Relaxed structures: Y4N2STeSe

The Se and Te atoms of Y4N2STeSe were arranged in different patterns on the sites that they share. All patterns used one cell of 18 atoms with 4 of these sites, and the atoms and the lattice relaxed.

Y4N2STeSe (P1), relaxed in HSE06 (VASP):
18
Lattice="4.4765 1.9766 5.066 0.0007 7.9048 0 -5.8119 -1.9767 5.13" pbc="T T T"
Y 0.314 1.976 1.904
Y 0.314 5.928 1.904
N -1.799 1.976 2.169
N -1.799 5.928 2.169
Y -3.14 1.976 3.949
Y -3.14 5.928 3.949
Te 1.054 3.952 4.039
Te 1.054 7.905 4.039
Se -2.498 0 6.229
Se -2.498 3.952 6.229
Y 1.867 1.976 6.347
Y 1.867 5.929 6.347
Y -1.631 1.976 8.114
N 0.501 1.976 8.088
Y -1.631 5.929 8.114
N 0.501 5.929 8.088
S -1.342 0 10.142
S -1.342 3.952 10.142

Y4N2STeSe (started in P1), relaxed in PBEsol (Quantum ESPRESSO):
{"group": "Cm", "cell": {"a": 13.369, "b": 3.924, "c": 10.117, "beta": 130.74}, "sites": [["N", "2a", 0.2034, 0.5, 0.3567], ["N", "2a", 0.2903, 0, 0.6419], ["S", "2a", 0.0058, 0, 0.0041], ["Se", "2a", 0.3903, 0, 0.2297], ["Te", "2a", 0.1026, 0.5, 0.752], ["Y", "2a", 0.1126, 0, 0.3597], ["Y", "2a", 0.2025, 0.5, 0.1453], ["Y", "2a", 0.3152, 0, 0.8722], ["Y", "2a", 0.3775, 0.5, 0.6384]]}

Y4N2STeSe (started in P1), relaxed in r2SCAN (VASP):
{"group": "Cm", "cell": {"a": 13.553, "b": 3.968, "c": 10.292, "beta": 130.98}, "sites": [["N", "2a", 0.1471, 0.5, 0.3593], ["N", "2a", 0.3484, 0, 0.6423], ["S", "2a", 0.0013, 0, 0.9959], ["Se", "2a", 0.1634, 0, 0.7728], ["Te", "2a", 0.3468, 0.5, 0.2442], ["Y", "2a", 0.0556, 0.5, 0.8508], ["Y", "2a", 0.2373, 0, 0.3609], ["Y", "2a", 0.2552, 0.5, 0.6416], ["Y", "2a", 0.4449, 0, 0.1321]]}

Y4N2STeSe (P-1), P-1 order with 80% unlike pairs, relaxed in PBEsol (Quantum ESPRESSO):
{"group": "P-1", "cell": {"a": 6.953, "b": 7.855, "c": 7.904, "alpha": 75.62, "beta": 87.22, "gamma": 73.67}, "sites": [["N", "2i", 0.0523, 0.0733, 0.1449], ["N", "2i", 0.0534, 0.5786, 0.1414], ["S", "2i", 0.006, 0.2491, 0.4994], ["Se", "2i", 0.4494, 0.3312, 0.7209], ["Te", "2i", 0.4623, 0.8187, 0.7635], ["Y", "2i", 0.1255, 0.6254, 0.8599], ["Y", "2i", 0.1294, 0.1298, 0.8653], ["Y", "2i", 0.2487, 0.9643, 0.3657], ["Y", "2i", 0.2522, 0.479, 0.3645]]}

Y4N2STeSe (P-1), P-1 order with 80% unlike pairs, relaxed in r2SCAN (VASP):
{"group": "P-1", "cell": {"a": 7.054, "b": 7.945, "c": 8.012, "alpha": 75.65, "beta": 86.28, "gamma": 73.71}, "sites": [["N", "2i", 0.0576, 0.0726, 0.1432], ["N", "2i", 0.0581, 0.5773, 0.1407], ["S", "2i", 0.0049, 0.2493, 0.4992], ["Se", "2i", 0.446, 0.333, 0.7181], ["Te", "2i", 0.4558, 0.8218, 0.7575], ["Y", "2i", 0.1216, 0.6267, 0.8585], ["Y", "2i", 0.1252, 0.1314, 0.8631], ["Y", "2i", 0.2496, 0.9652, 0.3606], ["Y", "2i", 0.253, 0.4796, 0.3608]]}

Y4N2STeSe (P-1), P-1 order with 60% unlike pairs, relaxed in HSE06 (VASP):
{"group": "P-1", "cell": {"a": 7.044, "b": 7.914, "c": 8.013, "alpha": 75.67, "beta": 85.95, "gamma": 73.8}, "sites": [["N", "2i", 0.0587, 0.8219, 0.141], ["N", "2i", 0.0608, 0.3275, 0.1416], ["S", "1b", 0, 0, 0.5], ["S", "1g", 0, 0.5, 0.5], ["Se", "2i", 0.4464, 0.5823, 0.723], ["Te", "2i", 0.4481, 0.0758, 0.7439], ["Y", "2i", 0.1175, 0.8776, 0.8594], ["Y", "2i", 0.1245, 0.3826, 0.8605], ["Y", "2i", 0.2511, 0.7165, 0.3591], ["Y", "2i", 0.252, 0.2292, 0.3589]]}

Y4N2STeSe (P-1), P-1 order with 60% unlike pairs, relaxed in PBEsol (Quantum ESPRESSO):
{"group": "P-1", "cell": {"a": 6.968, "b": 7.855, "c": 7.929, "alpha": 75.63, "beta": 86.47, "gamma": 73.74}, "sites": [["N", "2i", 0.0548, 0.8228, 0.1419], ["N", "2i", 0.0584, 0.328, 0.1424], ["S", "1b", 0, 0, 0.5], ["S", "1g", 0, 0.5, 0.5], ["Se", "2i", 0.4483, 0.5812, 0.7259], ["Te", "2i", 0.4522, 0.0736, 0.7483], ["Y", "2i", 0.1206, 0.8766, 0.8595], ["Y", "2i", 0.128, 0.3819, 0.8607], ["Y", "2i", 0.2508, 0.7157, 0.3627], ["Y", "2i", 0.2519, 0.2281, 0.3632]]}

Y4N2STeSe (P-1), P-1 order with 60% unlike pairs, relaxed in r2SCAN (VASP):
{"group": "P-1", "cell": {"a": 7.06, "b": 7.946, "c": 8.035, "alpha": 75.65, "beta": 85.76, "gamma": 73.77}, "sites": [["N", "2i", 0.0594, 0.8218, 0.1408], ["N", "2i", 0.0616, 0.3275, 0.1414], ["S", "1b", 0, 0, 0.5], ["S", "1g", 0, 0.5, 0.5], ["Se", "2i", 0.4461, 0.5821, 0.7239], ["Te", "2i", 0.4482, 0.0758, 0.7441], ["Y", "2i", 0.1179, 0.8775, 0.8587], ["Y", "2i", 0.125, 0.3828, 0.8597], ["Y", "2i", 0.2514, 0.7164, 0.359], ["Y", "2i", 0.2525, 0.2292, 0.3589]]}
